Relaxed point defects in Hf5MoN6 (C2/m)

Each is one defect in a periodic cell, named by the atoms that it adds and removes. Nearby atoms may have rearranged, and its site needn't be the most stable one. Unless it was free, the lattice is the bulk crystal's, which may come from another functional.

One interstitial H atom (HHf20Mo4N24), relaxed in r2SCAN with the lattice free:
49
Lattice="4.5895 4.7816 -5.21 9.1791 0 -10.4199 -11.0528 -9.5631 0.0091" pbc="T T T"
N 3.633 -3.161 -14.347
N 6.372 -1.645 -14.349
Hf 4.56 -1.599 -12.999
Mo 7.404 0 -13.035
Hf 10.042 1.606 -13.006
N -0.023 -6.429 -11.666
N 2.586 -4.782 -11.656
N 5.47 0 -11.716
N 8.271 1.651 -11.652
Hf -1.878 -6.298 -10.366
Hf 0.873 -4.782 -10.401
Hf 3.644 -3.284 -10.436
Hf 6.393 -1.538 -10.406
Hf 3.629 0 -10.365
Hf 9.174 0 -10.427
Hf 6.393 1.538 -10.406
N 4.542 -1.664 -9.158
N 4.542 1.663 -9.158
N -0.84 -4.782 -9.099
N 1.783 -3.137 -9.139
N 7.362 0 -9.141
N 7.296 3.103 -9.124
Mo -2.766 -4.782 -8.005
Hf -2.783 -8.011 -7.799
Hf -0.029 -3.183 -7.789
Hf 2.769 -1.585 -7.827
Mo 5.479 0 -7.839
Hf 5.452 3.175 -7.796
N -4.743 -4.782 -6.589
N -4.612 -7.916 -6.457
N -1.804 -6.498 -6.541
N -1.804 -3.065 -6.541
N 0.941 -1.635 -6.476
N 3.614 0 -6.494
H -2.743 -4.782 -5.819
Hf -6.468 -8.047 -5.156
Hf -3.658 -6.26 -5.202
Hf -3.658 -3.303 -5.202
Hf -0.945 -1.498 -5.226
Hf 1.852 0 -5.168
N -5.546 -6.402 -3.927
N 0.073 0 -3.919
N 2.707 1.678 -3.914
N -2.839 -4.782 -3.683
Hf -7.373 -6.335 -2.589
Hf -1.821 -3.197 -2.618
Mo -4.738 -4.782 -2.442
N -3.649 -3.147 -1.266
N -0.908 -1.651 -1.232

One interstitial He atom (HeHf30Mo6N36), relaxed in r2SCAN with the lattice free:
73
Lattice="-0.0165 -9.5571 0.0064 6.4859 -4.7708 5.1838 -3.6768 -0.0132 10.3832" pbc="T T T"
Hf -0.018 -6.288 0.032
N 0.904 -1.625 1.244
N 0.781 -7.962 1.257
N 1.044 -4.747 1.252
Mo -0.802 -4.837 2.495
Hf 1.837 -3.176 2.617
Hf -0.911 -1.59 2.606
Hf 1.755 -6.255 2.663
Mo 1.695 -9.736 2.796
N 2.826 -4.77 3.847
N 2.845 -11.225 3.942
N -0.153 -9.544 3.928
N -0.008 -6.432 3.942
N -0.002 -3.166 3.908
N 2.775 -7.952 3.974
Hf 0.921 -11.086 5.141
Hf 3.71 -9.556 5.197
Hf 0.919 -8.06 5.171
Hf -1.835 -6.275 5.203
Hf 3.638 -6.325 5.237
Hf 0.921 -4.784 5.214
Hf 3.644 -3.265 5.228
Hf -1.838 -0.013 5.191
N 1.826 -6.446 6.442
N 4.564 -11.193 6.481
N 1.877 -9.556 6.498
N -0.942 -7.943 6.47
N 4.623 -7.943 6.473
N 4.715 -4.781 6.459
N 1.833 -3.116 6.458
N -0.907 -1.603 6.483
N -0.958 -4.786 6.571
Hf 0.069 -6.383 7.746
Mo 2.819 -4.783 7.731
Hf 0.062 -3.203 7.732
Hf 5.536 -12.712 7.78
Hf 2.728 -11.136 7.823
Hf 2.757 -7.953 7.822
Mo -0.024 -9.525 7.902
N 3.755 -9.562 8.999
N 3.712 -12.703 9.116
N 0.962 -11.218 9.124
N -1.938 -9.577 9.116
N 1.017 -7.887 9.128
N -1.818 -6.412 9.106
N 3.748 -6.407 9.101
N 0.895 -4.776 9.08
N -1.781 -3.136 9.097
Hf -0.813 -8.036 10.228
Hf -0.861 -11.086 10.33
Hf 1.891 -9.548 10.379
Hf 4.626 -8.056 10.393
Hf 1.886 -6.262 10.394
Hf -0.914 -4.787 10.37
Hf 1.88 -3.265 10.413
N 2.796 -7.926 11.636
N 0.051 -6.337 11.625
N 2.935 -4.788 11.644
N -0.021 -3.136 11.644
N 2.789 -11.171 11.67
N 0.007 -9.629 11.691
He -1.002 -7.965 12.311
Hf 1.062 -7.99 12.949
Mo 1.092 -4.716 12.868
Hf 3.693 -12.754 12.962
Hf 0.969 -11.176 12.965
Hf 3.706 -6.396 12.954
Mo 3.621 -9.515 13.114
N 1.885 -12.695 14.34
N 1.744 -9.584 14.302
N 1.879 -6.407 14.299
Hf 2.78 -4.777 15.535
Hf 2.808 -8.057 15.553

One interstitial Al atom (AlHf30Mo6N36), relaxed in r2SCAN with the lattice free:
73
Lattice="-6.3836 4.8231 -5.2148 -6.532 -4.913 -5.113 -3.7121 -0.1659 10.4198" pbc="T T T"
Hf -12.789 -0.092 -10.153
Al -10.572 0.856 -8.141
Mo -11.546 -0.947 -7.392
N -9.955 1.852 -6.647
N -10.14 -1.954 -6.272
N -13.126 -0.269 -6.277
Hf -9.318 -0.057 -5.287
Hf -11.852 1.348 -5.303
Hf -6.566 -1.563 -5.144
Hf -12.048 -1.743 -4.954
N -5.491 0.011 -4.055
N -5.431 -2.979 -3.989
N -8.322 1.53 -3.989
N -5.602 2.968 -3.976
N -8.324 -1.774 -3.839
N -11.086 -0.194 -3.767
Hf -10.106 1.43 -2.663
Hf -4.657 -1.391 -2.598
Mo -7.302 -0.082 -2.631
Hf -4.573 1.452 -2.596
Hf -7.453 3.039 -2.571
Hf -7.267 -3.421 -2.484
Hf -10.082 -1.737 -2.546
Mo -12.967 -0.103 -2.431
N -9.207 -0.129 -1.274
N -11.848 1.567 -1.307
N -9.187 -3.286 -1.182
N -11.99 -1.805 -1.197
N -6.457 -1.727 -1.209
N -14.869 -0.143 -1.222
N -3.675 -0.025 -1.184
N -6.455 1.494 -1.168
N -9.182 3.021 -1.24
Hf -2.761 -1.607 0.006
Hf -5.558 -0.108 0.013
Hf -2.673 1.524 -0.01
Hf -8.415 -4.972 0.085
Hf -8.317 -1.682 0.107
Hf -11.055 -0.148 0.06
Hf -8.306 1.407 0.061
Hf -13.881 -1.674 0.176
N -7.442 -3.325 1.333
N -10.272 -1.827 1.338
N -4.624 -1.734 1.301
N -7.256 -0.095 1.309
N -1.832 -0.061 1.345
N -12.776 0.129 1.26
N -4.553 1.531 1.349
N -10.103 1.595 1.259
N -7.401 3.09 1.347
Mo -9.158 -0.18 2.444
Hf -12.198 -1.71 2.642
Hf -6.463 -1.726 2.561
Hf -6.418 1.516 2.639
Hf -11.8 1.642 2.589
Hf -9.363 -3.38 2.689
Hf -9.185 3.193 2.659
Mo -3.718 -0.031 2.794
N -11.074 -0.149 3.848
N -8.341 -1.739 3.875
N -5.64 -0.103 3.925
N -8.269 1.532 3.898
N -11.108 -3.385 4.024
N -10.948 3.109 4.035
Hf -7.364 -3.362 4.986
Hf -4.61 -1.611 5.172
Hf -7.37 -0.093 5.181
Hf -10.175 1.385 5.195
Hf -4.602 1.481 5.162
N -6.508 -1.719 6.418
N -3.672 -0.063 6.493
N -6.458 1.475 6.457
Mo -5.498 -0.192 7.821

One interstitial C atom (CHf30Mo6N36), relaxed in r2SCAN with the lattice free:
73
Lattice="0 9.5252 0 -6.5457 -4.7626 -5.159 -3.7527 -0.0001 10.3985" pbc="T T T"
Hf -6.523 4.762 -5.13
N -5.477 -0.001 -3.902
N -5.715 -3.11 -3.843
N -5.715 3.108 -3.843
Mo -7.424 -0.001 -2.699
Hf -4.649 -1.633 -2.581
Hf -4.649 1.632 -2.581
Mo -5.067 4.762 -2.399
N -3.7 3.188 -1.351
N -3.7 6.336 -1.35
N -6.524 -1.598 -1.253
N -3.822 -0.001 -1.274
N -6.524 1.596 -1.253
N -6.78 4.762 -1.115
Hf -2.762 -1.545 -0.069
Hf -2.762 1.544 -0.069
Hf -5.59 -0.001 -0.001
Hf -5.564 3.266 -0.012
Hf -2.776 4.762 -0.043
Hf -5.564 6.257 -0.012
Hf -8.387 -1.518 0.099
Hf -8.387 1.516 0.099
Hf -0.066 3.241 0.101
Hf -8.43 4.762 0.071
Hf -0.066 6.283 0.101
N -7.487 -3.15 1.341
N -4.663 -1.604 1.284
N -7.293 -0.001 1.287
N -1.877 -0.001 1.322
N -4.663 1.603 1.284
N -7.487 3.148 1.341
N -1.913 3.082 1.293
N -4.671 4.762 1.339
N -1.913 6.442 1.293
Mo -9.172 -0.001 2.492
Hf -3.691 3.191 2.549
Hf -3.691 6.333 2.549
Hf -6.497 -1.574 2.598
Hf -6.497 1.573 2.598
Hf -0.967 1.572 2.644
Hf -0.967 7.952 2.644
Hf -9.349 -3.148 2.674
Hf -9.349 3.146 2.674
Mo -3.784 -0.001 2.774
Mo -6.578 4.762 2.761
N -2.744 4.762 3.849
N -5.474 3.112 3.893
N -8.519 4.762 3.942
N -5.474 6.411 3.893
N -8.366 -1.621 3.966
N -5.716 -0.001 3.951
N -8.366 1.62 3.966
N -2.763 1.663 3.966
N -2.763 7.861 3.966
Hf -7.34 3.246 5.112
Hf -7.34 6.277 5.112
Hf -4.637 -1.513 5.165
Hf -7.473 -0.001 5.224
Hf -4.637 1.512 5.165
Hf -4.562 4.762 5.201
N -6.555 -1.629 6.475
N -3.703 -0.001 6.549
N -6.555 1.628 6.475
N -3.702 3.109 6.464
N -7.505 4.762 6.54
C -6.154 4.762 6.462
N -3.702 6.415 6.464
Mo -5.652 -0.001 7.891
Hf -5.504 3.133 7.862
Hf -5.504 6.391 7.862
N -4.528 4.762 9.057
N -4.575 1.606 9.163
N -4.575 7.918 9.163

One interstitial Be atom (BeHf30Mo6N36), relaxed in r2SCAN with the lattice free:
73
Lattice="0 9.5244 0 -6.6023 -4.7622 -5.2549 -3.6003 0 10.3586" pbc="T T T"
N -5.702 -3.169 -3.984
N -5.702 3.168 -3.984
N -5.664 -0.001 -3.878
Hf -4.721 -1.608 -2.652
Hf -4.721 1.607 -2.652
Mo -4.797 4.761 -2.516
N -3.791 -0.001 -1.359
N -6.699 4.761 -1.359
N -6.557 -1.611 -1.337
N -6.557 1.61 -1.337
N -3.768 3.098 -1.271
N -3.768 6.425 -1.271
Hf -5.594 3.257 -0.108
Hf -2.75 4.761 -0.109
Hf -5.594 6.266 -0.108
Hf -2.83 -1.497 0.008
Hf -5.623 -0.001 -0.026
Hf -0.061 -0.001 -0.042
Hf -2.83 1.496 0.008
N -7.478 -3.169 1.2
N -4.696 -1.653 1.2
N -7.345 -0.001 1.196
N -4.696 1.651 1.2
N -1.887 3.124 1.224
N -7.478 3.168 1.2
N -1.887 6.399 1.224
N -1.736 -0.001 1.262
N -4.661 4.761 1.253
Mo -3.633 -0.001 2.406
Hf -6.481 -1.596 2.521
Hf -6.481 1.594 2.521
Hf -3.68 3.173 2.521
Hf -3.68 6.35 2.521
Hf -0.923 1.616 2.579
Mo -1.03 4.761 2.639
Hf -0.923 7.907 2.579
Mo -6.566 4.761 2.681
Mo -8.632 -0.001 2.885
N -5.487 -0.001 3.847
N -5.532 3.067 3.836
N -8.5 4.761 3.811
N -5.532 6.456 3.836
N -8.296 -1.742 3.903
N -2.765 1.61 3.891
N -8.296 1.741 3.903
N -2.906 4.761 3.872
N -2.765 7.913 3.891
Hf -4.785 4.761 4.922
Hf -7.46 3.234 5.067
Hf -7.46 6.289 5.067
Hf -4.629 -1.548 5.225
Hf -7.38 -0.001 5.202
Hf -1.824 -0.001 5.163
Hf -4.629 1.547 5.225
Hf -1.826 3.291 5.189
Hf -1.826 6.231 5.189
N -6.539 -1.626 6.394
N -3.572 -0.001 6.43
N -6.539 1.624 6.394
N -3.854 3.248 6.386
N -6.509 4.761 6.419
N -3.854 6.275 6.386
Be -3.876 4.761 7.149
Mo -5.443 -0.001 7.679
Hf -2.713 1.596 7.747
Hf -5.655 3.113 7.748
Hf -5.655 6.41 7.748
Hf -2.713 7.927 7.747
N -4.516 4.761 8.752
N -4.551 1.64 9.06
N -4.551 7.883 9.06
Hf -3.621 3.289 10.338
Hf -3.621 6.234 10.338

One interstitial Fe atom (FeHf30Mo6N36), relaxed in r2SCAN with the lattice free:
73
Lattice="-6.5235 4.8599 -5.1495 -6.4286 -4.8032 -5.2152 -3.6915 0.1065 10.418" pbc="T T T"
Mo -11.155 0.034 -7.781
N -10.162 -1.519 -6.373
N -12.988 0.083 -6.444
N -10.158 1.684 -6.431
Hf -9.263 0.054 -5.191
Hf -12.014 -1.458 -5.142
Hf -12.022 1.63 -5.138
N -5.534 -3.153 -3.954
N -5.637 3.247 -3.992
N -8.289 -1.551 -3.865
N -10.98 0.058 -3.905
N -5.586 0.05 -3.858
N -8.349 1.703 -3.888
Mo -12.895 0.106 -2.739
Hf -7.301 -3.193 -2.631
Hf -10.157 -1.57 -2.571
Hf -4.496 -1.543 -2.624
Hf -10.189 1.654 -2.6
Hf -4.732 1.738 -2.562
Hf -7.378 3.296 -2.601
Mo -7.447 0.024 -2.408
N -9.192 -3.139 -1.279
N -6.384 -1.654 -1.289
N -11.989 -1.587 -1.277
N -9.368 0.048 -1.291
N -14.813 0.105 -1.31
N -12.041 1.686 -1.298
N -9.208 3.221 -1.293
N -3.902 0.084 -1.204
N -6.478 1.754 -1.221
Hf -8.319 -1.502 -0.052
Hf -11.101 3.31 -0.08
Hf -2.731 -1.47 -0.049
Hf -13.883 -1.446 0.011
Hf -11.069 0.048 0.007
Hf -5.593 0.048 -0.023
Hf -8.317 1.568 -0.044
Hf -13.926 1.673 0.047
Hf -8.326 4.884 0.063
Hf -2.827 1.589 0.165
N -10.141 -1.519 1.234
N -12.934 0.112 1.244
N -10.146 1.596 1.217
N -7.433 -3.098 1.254
N -4.641 -1.626 1.261
N -7.396 0.028 1.315
N -1.735 0.024 1.347
N -4.736 1.706 1.329
N -7.436 3.166 1.285
Mo -3.673 0.04 2.536
Hf -9.33 -3.184 2.552
Hf -6.501 -1.556 2.603
Hf -11.965 -1.393 2.607
Hf -12.02 1.639 2.607
Hf -9.2 3.179 2.59
Mo -9.223 0.073 2.707
Hf -6.497 1.6 2.661
N -8.252 -1.614 3.917
N -5.564 0.018 3.862
N -11.041 3.163 3.947
N -11.141 0.141 4.009
N -8.274 1.713 4.004
N -11.033 -2.903 4.054
Hf -10.077 -1.418 5.187
Hf -10.147 1.676 5.215
Hf -7.325 0.077 5.316
Hf -4.688 1.531 5.321
N -6.419 -1.719 6.397
N -3.524 -0.082 6.401
N -6.597 1.898 6.467
Fe -4.976 -0.846 7.383
Mo -5.985 0.871 8.146
Hf -3.786 0.074 10.277

One interstitial B atom (BHf30Mo6N36), relaxed in r2SCAN with the lattice free:
73
Lattice="0 9.6169 0 -6.5362 -4.8084 -5.1926 -3.6643 0 10.3624" pbc="T T T"
Hf -6.567 -1.513 -5.084
Hf -6.567 1.511 -5.084
N -5.629 -3.147 -3.863
N -5.461 -0.001 -3.873
N -5.629 3.146 -3.863
Mo -7.365 -0.001 -2.76
Hf -4.656 -1.605 -2.561
Hf -4.656 1.604 -2.561
Hf -7.442 -3.247 -2.539
Hf -7.442 3.246 -2.539
Mo -4.734 4.808 -2.483
N -6.504 -1.604 -1.287
N -6.504 1.603 -1.287
N -3.848 -0.001 -1.227
N -3.674 3.16 -1.244
N -6.644 4.808 -1.195
N -3.674 6.456 -1.244
Hf -2.741 -1.513 -0.011
Hf -5.556 -0.001 0.027
Hf -2.741 1.512 -0.011
Hf -5.538 3.286 -0.011
Hf -5.538 6.33 -0.011
Hf -2.757 4.808 0.077
Hf -8.324 4.808 0.278
N -7.331 -2.923 1.179
N -7.331 2.922 1.179
N -4.635 -1.62 1.289
N -7.319 -0.001 1.253
N -4.635 1.619 1.289
N -1.895 3.111 1.318
N -4.585 4.808 1.258
N -1.895 6.504 1.318
N -1.853 -0.001 1.354
N -8.278 4.808 2.34
Mo -9.187 -0.001 2.495
Hf -6.487 -1.592 2.584
Hf -6.487 1.591 2.584
Hf -3.72 3.227 2.603
Hf -3.72 6.388 2.603
Mo -3.761 -0.001 2.76
Mo -6.213 4.808 2.828
B -8.293 4.808 3.794
N -8.335 -1.588 3.946
N -5.672 -0.001 3.94
N -8.335 1.587 3.946
N -5.544 3.101 3.935
N -2.702 4.808 3.867
N -5.544 6.515 3.935
N -2.7 1.625 3.987
N -2.7 7.99 3.987
Hf -4.598 -1.548 5.136
Hf -4.598 1.546 5.136
Hf -7.415 -0.001 5.203
Hf -7.412 3.259 5.242
Hf -1.897 3.275 5.228
Hf -10.126 4.808 5.178
Hf -4.647 4.808 5.165
Hf -1.897 6.34 5.228
Hf -7.412 6.356 5.242
N -3.924 -0.001 6.433
N -6.479 -1.613 6.493
N -6.479 1.612 6.493
N -3.78 3.19 6.454
N -6.47 4.808 6.537
N -3.78 6.425 6.454
Hf -2.802 1.759 7.829
Hf -5.54 3.204 7.8
Hf -5.54 6.411 7.8
Hf -2.802 7.857 7.829
Mo -5.654 -0.001 7.955
N -4.578 1.689 9.137
N -4.599 4.808 9.063
N -4.578 7.926 9.137

One interstitial O atom (Hf30Mo6N36O), relaxed in r2SCAN with the lattice free:
73
Lattice="-6.4917 4.8102 -5.2229 -6.5157 -4.8234 -5.205 -3.6448 -0.0286 10.4021" pbc="T T T"
Mo -11.07 0.006 -7.951
N -12.955 -0.014 -6.544
N -10.307 -1.49 -6.401
N -10.239 1.56 -6.432
Hf -9.323 -0.018 -5.211
Hf -12.111 -1.536 -5.14
Hf -6.493 -1.516 -5.139
Hf -12.115 1.495 -5.15
N -5.638 -3.166 -3.933
N -8.382 -1.676 -3.946
N -11.015 -0.012 -3.911
N -5.52 0.046 -3.891
N -8.345 1.624 -3.926
N -5.612 3.151 -3.936
Mo -12.927 -0.027 -2.805
Hf -7.427 -3.248 -2.583
Hf -4.629 -1.678 -2.57
Hf -10.177 -1.632 -2.627
Hf -10.162 1.589 -2.611
Hf -4.595 1.631 -2.617
Hf -7.415 3.219 -2.572
Mo -7.447 -0.004 -2.531
O -2.636 1.466 -2.119
N -12.043 -1.612 -1.381
N -14.845 0.002 -1.4
N -9.21 -3.134 -1.304
N -9.354 -0.021 -1.288
N -12.039 1.595 -1.347
N -6.422 1.653 -1.274
N -9.212 3.111 -1.305
N -6.476 -1.692 -1.244
N -3.915 -0.177 -1.176
Hf -2.709 1.518 -0.078
Hf -8.356 -1.552 -0.002
Hf -2.747 -1.567 0.023
Hf -13.952 -1.514 -0.035
Hf -11.118 -0.018 -0.029
Hf -5.582 -0.021 -0.008
Hf -13.911 1.542 0.011
Hf -8.34 1.511 -0.006
N -10.247 -1.677 1.214
N -12.853 -0.046 1.212
N -10.225 1.629 1.22
N -7.462 -3.131 1.27
N -4.66 -1.663 1.316
N -7.337 -0.017 1.268
N -4.624 1.618 1.269
N -7.481 3.109 1.265
N -1.838 -0.002 1.358
Mo -9.234 -0.032 2.483
Hf -9.293 3.22 2.525
Hf -9.259 -3.228 2.554
Hf -11.987 -1.62 2.576
Hf -6.509 -1.613 2.614
Hf -12.041 1.515 2.58
Hf -6.518 1.599 2.598
Mo -3.72 0.002 2.698
N -8.272 -1.614 3.937
N -11.118 -0.044 3.917
N -5.645 -0.018 3.88
N -8.32 1.613 3.882
N -11.024 3.041 3.907
N -10.754 -3.029 4.023
Hf -4.575 1.509 5.123
Hf -4.566 -1.535 5.154
Hf -1.861 -0.021 5.207
Hf -10.144 1.56 5.168
Hf -7.318 -0.013 5.273
N -6.483 1.777 6.056
N -6.47 -1.756 6.391
N -3.773 0.023 6.56
Mo -5.835 -0.485 8.029
Hf -3.704 0.008 10.351

One interstitial Cl atom (ClHf30Mo6N36), relaxed in r2SCAN with the lattice free:
73
Lattice="-0.0199 -9.6508 -0.0339 6.5277 -4.794 5.23 -3.6468 0.0288 10.448" pbc="T T T"
N 0.795 -1.82 1.092
N 0.952 -8.041 1.279
N 0.975 -4.846 1.25
Mo 1.771 -10.025 2.291
Hf -0.895 -8.059 2.592
Hf 1.83 -6.316 2.597
Hf 1.835 -3.191 2.576
Hf -0.871 -1.609 2.591
Cl 2.835 -8.52 3.589
N -0.212 -6.338 3.744
N 2.963 -4.578 3.737
N 2.821 -11.326 3.901
N 0.03 -9.669 3.892
N 0.049 -3.217 3.924
N 1.983 -6.574 4.6
Hf 0.982 -11.173 5.174
Hf -1.79 -6.351 5.205
Hf 1.019 -4.907 5.209
Hf -1.79 -3.267 5.213
Hf 3.719 -3.269 5.215
Hf 0.839 -8.074 5.331
Hf 3.839 -6.269 5.264
Hf 3.89 -9.782 5.426
N 4.61 -7.903 6.42
N 4.708 -11.402 6.518
N 1.959 -9.621 6.463
N -0.974 -8.003 6.499
N -0.829 -4.795 6.52
N 1.878 -3.186 6.521
N -0.853 -1.622 6.484
N 4.712 -4.783 6.56
N 1.926 -6.343 6.912
Mo 5.474 -9.594 7.654
Hf 2.87 -11.276 7.827
Mo 0.114 -9.56 7.829
Hf -2.731 -8.029 7.788
Hf 2.808 -8.038 7.812
Hf 0.03 -6.438 7.811
Mo -2.751 -4.834 7.844
Hf 0.08 -3.227 7.803
Mo 2.827 -4.712 8.092
N 1 -11.285 9.126
N -1.814 -9.641 9.092
N 3.732 -9.63 9.145
N 3.83 -6.465 9.148
N 0.872 -4.818 9.141
N -1.746 -3.174 9.121
N 3.85 -12.718 9.192
N 1.016 -7.953 9.219
N -1.793 -6.486 9.178
Hf 1.906 -9.641 10.378
Hf 1.945 -6.287 10.423
Hf -0.84 -4.807 10.425
Hf 4.672 -4.767 10.396
Hf 1.961 -3.272 10.417
Hf -0.879 -1.577 10.429
Hf -3.617 -0.01 10.419
Hf -0.868 -8.1 10.451
N 2.929 -7.989 11.613
N 2.815 -11.273 11.691
N 0.133 -9.667 11.651
N 0.021 -6.479 11.702
N 3.019 -4.785 11.748
N 0.051 -3.154 11.676
Mo 1.093 -4.82 12.833
Hf 1.268 -7.941 12.936
Hf 1.006 -11.223 13.013
Hf 3.788 -6.403 13.049
N 1.965 -12.814 14.331
N 1.852 -9.631 14.321
N 1.98 -6.374 14.359
Hf 2.867 -11.2 15.637
Hf 2.873 -8.115 15.603

One interstitial F atom (FHf30Mo6N36), relaxed in r2SCAN with the lattice free:
73
Lattice="-0.0001 9.5838 0 -6.5154 -4.7921 -5.2129 -3.6647 -0.0001 10.4178" pbc="T T T"
N -5.608 -3.2 -3.91
N -5.436 -0.012 -3.947
N -5.608 3.175 -3.911
Mo -7.287 -0.012 -2.7
Hf -4.65 -1.645 -2.631
Hf -4.65 1.621 -2.631
Mo -4.662 4.78 -2.445
N -6.482 -1.659 -1.273
N -3.832 -0.012 -1.326
N -6.482 1.635 -1.273
N -6.567 4.78 -1.291
N -3.653 3.103 -1.246
N -3.653 6.457 -1.247
Hf -2.768 -1.508 0.004
Hf -5.548 -0.012 -0.016
Hf -0.02 -0.012 -0.01
Hf -2.768 1.483 0.004
Hf -5.507 3.259 -0.046
Hf -8.306 4.78 0.011
Hf -2.766 4.78 0.035
Hf -5.507 6.301 -0.046
Hf -0.051 3.247 0.06
Hf -0.051 6.313 0.06
N -7.412 -3.161 1.248
N -4.666 -1.666 1.246
N -4.666 1.641 1.246
N -7.412 3.136 1.248
N -7.306 -0.012 1.261
N -1.72 -0.012 1.345
N -1.879 3.136 1.289
N -4.669 4.78 1.312
N -1.879 6.424 1.289
Mo -9.181 -0.012 2.548
Mo -3.675 -0.012 2.488
Hf -9.234 -3.194 2.596
Hf -6.462 -1.628 2.569
Hf -6.462 1.603 2.569
Hf -0.955 1.604 2.622
Hf -9.234 3.169 2.596
Hf -3.674 3.213 2.609
Hf -3.674 6.346 2.609
Hf -0.955 7.956 2.622
Mo -6.61 4.78 2.668
N -5.593 -0.012 3.733
N -2.698 4.78 3.832
N -8.303 -1.654 3.929
N -8.303 1.63 3.929
N -5.52 3.121 3.912
N -5.52 6.438 3.911
N -2.727 1.614 3.951
N -8.444 4.779 3.957
N -2.727 7.946 3.951
Hf -4.536 -1.551 5.112
Hf -7.497 -0.013 5.083
Hf -4.536 1.527 5.112
Hf -7.338 3.27 5.164
Hf -1.892 3.28 5.233
Hf -4.597 4.78 5.186
Hf -7.338 6.29 5.164
Hf -1.892 6.279 5.233
F -5.629 -0.012 6.04
N -3.732 3.107 6.484
N -6.497 4.78 6.516
N -3.732 6.453 6.484
N -6.625 -1.905 6.557
N -3.46 -0.012 6.611
N -6.625 1.881 6.557
Hf -5.523 3.236 7.812
Hf -5.523 6.323 7.812
Mo -5.474 -0.012 8.245
N -4.584 4.78 9.101
N -4.545 1.696 9.166
N -4.545 7.864 9.166
